Relaxed point defects in Co7Ni3 (Amm2)

Each is one defect in a periodic cell, named by the atoms that it adds and removes. Nearby atoms may have rearranged, and its site needn't be the most stable one. Unless it was free, the lattice is the bulk crystal's, which may come from another functional.

One interstitial Cl atom (ClCo63Ni27, net moment 136.4 μB), relaxed in r2SCAN with the lattice free:
91
Lattice="0 5.3507 -8.5991 0 0 17.1982 10.6837 0 0" pbc="T T T"
Co 1.783 5.321 -6.937
Co 1.783 3.565 -5.167
Co 3.586 5.32 -5.152
Co 10.663 5.32 -5.152
Co 5.359 3.565 -5.125
Co 8.891 3.565 -5.125
Co 7.125 5.342 -5.127
Ni 0.001 3.565 -3.406
Ni 3.565 3.565 -3.406
Ni 7.125 3.565 -3.404
Co 1.783 5.306 -3.444
Co 5.341 5.345 -3.412
Co 8.909 5.345 -3.412
Co 3.579 1.815 -1.693
Co 7.125 1.791 -1.717
Co 10.67 1.815 -1.693
Ni 1.783 3.565 -1.684
Ni 5.345 3.565 -1.712
Ni 8.905 3.565 -1.712
Co 3.579 5.315 -1.693
Co 7.125 5.34 -1.717
Co 10.67 5.315 -1.693
Co 3.615 0.031 0.038
Co 7.125 0.017 -0.002
Co 10.634 0.031 0.038
Ni 5.368 1.79 -0.019
Ni 8.882 1.79 -0.019
Co 3.577 3.565 0.045
Co 7.125 3.565 -0.045
Co 10.672 3.565 0.045
Ni 5.368 5.34 -0.019
Ni 8.882 5.34 -0.019
Ni 1.783 1.853 0.071
Ni 1.783 5.277 0.071
Co 5.37 0 1.725
Co 8.88 0 1.725
Co 3.606 1.773 1.732
Co 7.125 1.773 1.725
Co 10.644 1.773 1.732
Co 5.419 3.565 1.672
Co 8.83 3.565 1.672
Co 1.783 3.565 1.799
Co 1.783 1.578 3.356
Co 3.771 3.565 3.354
Co 7.125 3.565 3.45
Co 10.479 3.565 3.354
Co 5.373 1.76 3.472
Co 8.876 1.76 3.472
Co 1.783 3.565 4.384
Ni 3.579 1.762 5.169
Ni 7.125 1.773 5.193
Ni 10.67 1.762 5.169
Co 5.374 3.565 5.175
Co 8.875 3.565 5.175
Cl 1.783 3.565 6.422
Ni 5.364 1.757 6.888
Ni 8.886 1.757 6.888
Co 7.125 3.565 6.891
Ni 1.783 1.555 6.979
Co 3.81 3.565 6.981
Co 10.44 3.565 6.981
Co 3.615 1.749 8.637
Co 10.634 1.749 8.637
Co 7.125 1.762 8.597
Ni 5.426 3.565 8.634
Ni 8.823 3.565 8.634
Ni 1.783 3.565 8.671
Co 3.606 0.007 10.331
Co 7.125 0.007 10.324
Co 10.644 0.007 10.331
Co 1.783 1.81 10.261
Co 5.37 1.78 10.324
Co 8.88 1.78 10.324
Co 3.595 3.565 10.308
Co 10.655 3.565 10.308
Co 7.125 3.565 10.366
Co 1.783 0.202 11.955
Co 3.586 1.811 12.046
Co 10.663 1.811 12.046
Co 5.373 0.02 12.071
Co 8.876 0.02 12.071
Co 7.125 1.789 12.071
Ni 3.579 0.018 13.768
Ni 7.125 0.007 13.792
Ni 10.67 0.018 13.768
Co 1.783 1.825 13.754
Co 5.341 1.786 13.786
Co 8.909 1.786 13.786
Ni 5.364 0.023 15.488
Ni 8.886 0.023 15.488
Ni 1.783 0.225 15.579
